Relaxed structures: I4/mmm SrO2(001) on Pbcn MgTe2O5(001)

6 cells of SrO2(001) on 1 of MgTe2O5(001), with [100] along [100]; the film is strained by +2.2% and −0.1% in the plane and −0.3% along its normal. The learned potential PET-MAD placed the film on the substrate, for up to three pairs of terminations. DFT then relaxed up to 6 Å on each side of the interface, with the rest of the substrate held and the rest of the film rigid, and the same atoms of each slab alone.

The interface (14 Mg, 142 O, 36 Sr and 28 Te atoms), relaxed in r2SCAN+rVV10:
220
Lattice="7.2171 0 0 0 10.5865 0 0 0 53.76" pbc="T T F"
Te 6.075 3.821 6.506
Te 4.749 9.116 6.505
O 4.499 4.698 6.849
O 6.326 9.992 6.846
O 5.9 2.233 7.498
O 4.917 7.529 7.497
O 0.078 4.672 7.724
O 3.526 9.963 7.723
Mg 0.074 0.663 8.043
Mg 3.531 5.957 8.043
O 1.459 2.101 8.254
O 2.141 7.391 8.259
O 2.524 4.588 9.088
O 1.083 9.883 9.09
Te 0.975 3.573 9.269
Te 2.631 8.864 9.271
Te 4.531 1.651 9.362
Te 6.293 6.943 9.362
O 6.136 0.743 9.698
O 4.688 6.036 9.7
O 4.928 3.147 10.432
O 5.9 8.439 10.435
O 3.588 0.653 10.821
O 0.022 5.948 10.819
Mg 3.588 4.689 10.851
Mg 0.018 9.984 10.852
O 2.184 3.142 11.243
O 1.425 8.435 11.243
O 1.075 0.698 12.026
O 2.534 5.991 12.026
Te 2.648 1.641 12.287
Te 0.96 6.934 12.287
Te 6.257 3.653 12.356
Te 4.569 8.946 12.356
O 4.683 4.596 12.617
O 6.142 9.889 12.617
O 5.841 2.166 13.411
O 4.985 7.459 13.411
Mg 0 0.598 13.806
O 0 4.642 13.806
Mg 3.609 5.891 13.806
O 3.609 9.936 13.806
O 1.376 2.166 14.201
O 2.232 7.459 14.201
O 2.534 4.596 14.996
O 1.075 9.889 14.996
Te 4.569 1.641 15.326
Te 0.96 3.653 15.257
Te 6.257 6.934 15.326
Te 2.648 8.946 15.257
O 6.142 0.698 15.586
O 4.683 5.991 15.586
O 4.985 3.128 16.381
O 5.841 8.421 16.381
O 3.609 0.651 16.776
Mg 3.609 4.695 16.776
O 0 5.944 16.776
Mg 0 9.989 16.776
O 2.232 3.128 17.171
O 1.376 8.421 17.171
O 1.075 0.698 17.965
O 2.534 5.991 17.965
Te 2.648 1.641 18.226
Te 0.96 6.934 18.226
Te 6.257 3.653 18.295
Te 4.569 8.946 18.295
O 4.683 4.596 18.556
O 6.142 9.889 18.556
O 5.841 2.166 19.35
O 4.985 7.459 19.35
Mg 0 0.598 19.745
O 0 4.642 19.745
Mg 3.609 5.891 19.745
O 3.609 9.936 19.745
O 1.376 2.166 20.141
O 2.232 7.459 20.141
O 2.534 4.596 20.935
O 1.075 9.889 20.935
Te 0.96 3.653 21.196
Te 2.648 8.946 21.196
Te 4.569 1.641 21.265
Te 6.257 6.934 21.265
O 6.154 0.715 21.521
O 4.674 5.996 21.533
O 5.818 8.459 22.23
O 4.984 3.124 22.347
O 3.603 0.636 22.683
Mg 3.595 4.714 22.74
Mg 7.192 9.986 22.7
O 7.16 5.99 22.823
O 2.247 3.14 23.114
O 1.31 8.434 23.142
O 1.081 0.719 23.852
O 2.507 6.073 23.965
Te 2.68 1.634 24.166
Te 6.22 3.574 24.242
Te 0.889 6.969 24.229
Te 4.537 8.856 24.251
O 4.707 4.626 24.493
O 6.075 9.888 24.473
O 5.802 2.151 25.344
O 4.985 7.466 25.383
Mg 7.151 0.647 25.519
O 3.396 9.962 25.51
Mg 3.661 5.969 25.622
O 0.081 4.708 25.655
O 1.347 2.18 26.013
O 2.319 7.525 26.478
O 2.79 4.535 26.75
O 0.804 9.999 26.903
Te 1.129 3.778 26.958
Te 2.507 9.262 27.111
O 1.871 1.564 29.149
O 5.496 1.635 29.132
O 5.482 5.1 29.182
O 1.587 8.288 29.15
O 5.266 8.636 29.176
O 1.897 5.037 29.326
Sr 0.045 10.371 29.581
Sr 3.719 3.354 29.786
Sr 7.065 6.829 30.002
Sr 3.553 6.867 29.99
Sr 0.062 3.344 30.112
Sr 3.781 10.533 30.085
O 1.952 8.863 30.481
O 5.592 1.561 30.632
O 1.96 1.719 30.637
O 5.325 5.081 30.677
O 5.516 8.714 30.655
O 1.661 5.276 30.777
O 3.643 3.346 32.482
O 0.009 3.364 32.505
O 0.009 6.923 32.492
O 3.633 6.935 32.49
O 0.032 10.431 32.479
O 3.609 10.408 32.496
Sr 1.826 1.591 33.208
Sr 5.451 1.596 33.236
Sr 1.847 5.12 33.247
Sr 5.426 5.127 33.241
Sr 1.801 8.663 33.219
Sr 5.445 8.672 33.222
O 0.029 3.362 33.975
O 3.637 3.362 33.975
O 0.029 6.891 33.975
O 3.637 6.891 33.975
O 0.029 10.419 33.975
O 3.637 10.419 33.975
O 1.833 1.597 35.788
O 5.442 1.597 35.788
O 1.833 5.126 35.788
O 5.442 5.126 35.788
O 1.833 8.655 35.788
O 5.442 8.655 35.788
Sr 0.029 3.362 36.537
Sr 3.637 3.362 36.537
Sr 0.029 6.891 36.537
Sr 3.637 6.891 36.537
Sr 0.029 10.419 36.537
Sr 3.637 10.419 36.537
O 1.833 1.597 37.286
O 5.442 1.597 37.286
O 1.833 5.126 37.286
O 5.442 5.126 37.286
O 1.833 8.655 37.286
O 5.442 8.655 37.286
O 0.029 3.362 39.1
O 3.638 3.362 39.1
O 0.029 6.891 39.1
O 3.638 6.891 39.1
O 0.029 10.42 39.1
O 3.638 10.42 39.1
Sr 1.833 1.597 39.849
Sr 5.442 1.597 39.849
Sr 1.833 5.126 39.849
Sr 5.442 5.126 39.849
Sr 1.833 8.655 39.849
Sr 5.442 8.655 39.849
O 0.029 3.362 40.597
O 3.637 3.362 40.597
O 0.029 6.891 40.597
O 3.637 6.891 40.597
O 0.029 10.419 40.597
O 3.637 10.419 40.597
O 1.833 1.597 42.411
O 5.442 1.597 42.411
O 1.833 5.126 42.411
O 5.442 5.126 42.411
O 1.833 8.655 42.411
O 5.442 8.655 42.411
Sr 0.018 3.361 43.15
Sr 3.627 3.361 43.15
Sr 0.018 6.89 43.15
Sr 3.627 6.89 43.15
Sr 0.018 10.419 43.15
Sr 3.627 10.419 43.15
O 1.819 1.6 43.9
O 5.427 1.6 43.9
O 1.819 5.129 43.9
O 5.427 5.129 43.9
O 1.819 8.658 43.9
O 5.427 8.658 43.9
O 0.025 3.357 45.723
O 3.634 3.357 45.723
O 0.025 6.886 45.723
O 3.634 6.886 45.723
O 0.025 10.415 45.723
O 3.634 10.415 45.723
Sr 1.825 1.589 46.433
Sr 5.434 1.589 46.433
Sr 1.825 5.117 46.433
Sr 5.434 5.117 46.433
Sr 1.825 8.646 46.433
Sr 5.434 8.646 46.433
O 0.02 3.353 47.23
O 3.629 3.353 47.23
O 0.02 6.881 47.23
O 3.629 6.881 47.23
O 0.02 10.41 47.23
O 3.629 10.41 47.23

The strained slab of I4/mmm SrO2(001) alone (72 O and 36 Sr atoms), relaxed in r2SCAN+rVV10:
108
Lattice="7.2171 0 0 0 10.5865 0 0 0 32" pbc="T T F"
O 1.843 1.589 6.98
O 5.452 1.592 6.98
O 1.842 5.118 6.98
O 5.45 5.121 6.98
O 1.842 8.647 6.98
O 5.451 8.649 6.98
Sr 0.039 3.355 7.779
Sr 3.647 3.354 7.78
Sr 0.038 6.883 7.78
Sr 3.647 6.883 7.78
Sr 0.038 10.412 7.78
Sr 3.647 10.412 7.78
O 1.842 1.593 8.481
O 5.451 1.59 8.481
O 1.844 5.122 8.481
O 5.452 5.119 8.481
O 5.452 8.648 8.481
O 1.843 8.65 8.481
O 0.033 3.364 10.298
O 3.642 3.364 10.298
O 0.034 6.893 10.299
O 3.642 6.893 10.298
O 0.034 10.422 10.298
O 3.642 10.422 10.299
Sr 1.843 1.594 11.035
Sr 5.451 1.594 11.035
Sr 1.842 5.123 11.035
Sr 5.451 5.123 11.035
Sr 1.843 8.652 11.035
Sr 5.451 8.652 11.035
O 0.043 3.356 11.782
O 3.652 3.356 11.782
O 0.043 6.884 11.782
O 3.652 6.884 11.782
O 0.043 10.413 11.782
O 3.652 10.413 11.782
O 1.848 1.591 13.596
O 5.456 1.591 13.596
O 1.848 5.12 13.596
O 5.456 5.12 13.596
O 1.848 8.649 13.596
O 5.456 8.649 13.596
Sr 0.043 3.356 14.345
Sr 3.652 3.356 14.345
Sr 0.043 6.884 14.345
Sr 3.652 6.884 14.345
Sr 0.043 10.413 14.345
Sr 3.652 10.413 14.345
O 1.848 1.591 15.094
O 5.456 1.591 15.094
O 1.848 5.12 15.094
O 5.456 5.12 15.094
O 1.848 8.649 15.094
O 5.456 8.649 15.094
O 0.043 3.356 16.907
O 3.652 3.356 16.907
O 0.043 6.885 16.907
O 3.652 6.885 16.907
O 0.043 10.413 16.907
O 3.652 10.413 16.907
Sr 1.848 1.591 17.656
Sr 5.456 1.591 17.656
Sr 1.848 5.12 17.656
Sr 5.456 5.12 17.656
Sr 1.848 8.649 17.656
Sr 5.456 8.649 17.656
O 0.043 3.356 18.405
O 3.652 3.356 18.405
O 0.043 6.884 18.405
O 3.652 6.884 18.405
O 0.043 10.413 18.405
O 3.652 10.413 18.405
O 1.848 1.591 20.218
O 5.456 1.591 20.218
O 1.848 5.12 20.218
O 5.456 5.12 20.218
O 1.848 8.649 20.218
O 5.456 8.649 20.218
Sr 0.033 3.355 20.958
Sr 3.641 3.355 20.958
Sr 0.033 6.883 20.958
Sr 3.641 6.883 20.958
Sr 0.033 10.412 20.958
Sr 3.641 10.412 20.958
O 1.833 1.594 21.708
O 5.442 1.594 21.708
O 1.833 5.123 21.708
O 5.442 5.123 21.708
O 1.833 8.652 21.708
O 5.442 8.652 21.708
O 0.04 3.351 23.531
O 3.648 3.351 23.531
O 0.04 6.88 23.531
O 3.648 6.88 23.531
O 0.04 10.408 23.531
O 3.648 10.408 23.531
Sr 1.84 1.582 24.241
Sr 5.448 1.582 24.241
Sr 1.84 5.111 24.241
Sr 5.448 5.111 24.241
Sr 1.84 8.64 24.241
Sr 5.448 8.64 24.241
O 0.035 3.346 25.038
O 3.643 3.346 25.038
O 0.035 6.875 25.038
O 3.643 6.875 25.038
O 0.035 10.404 25.038
O 3.643 10.404 25.038
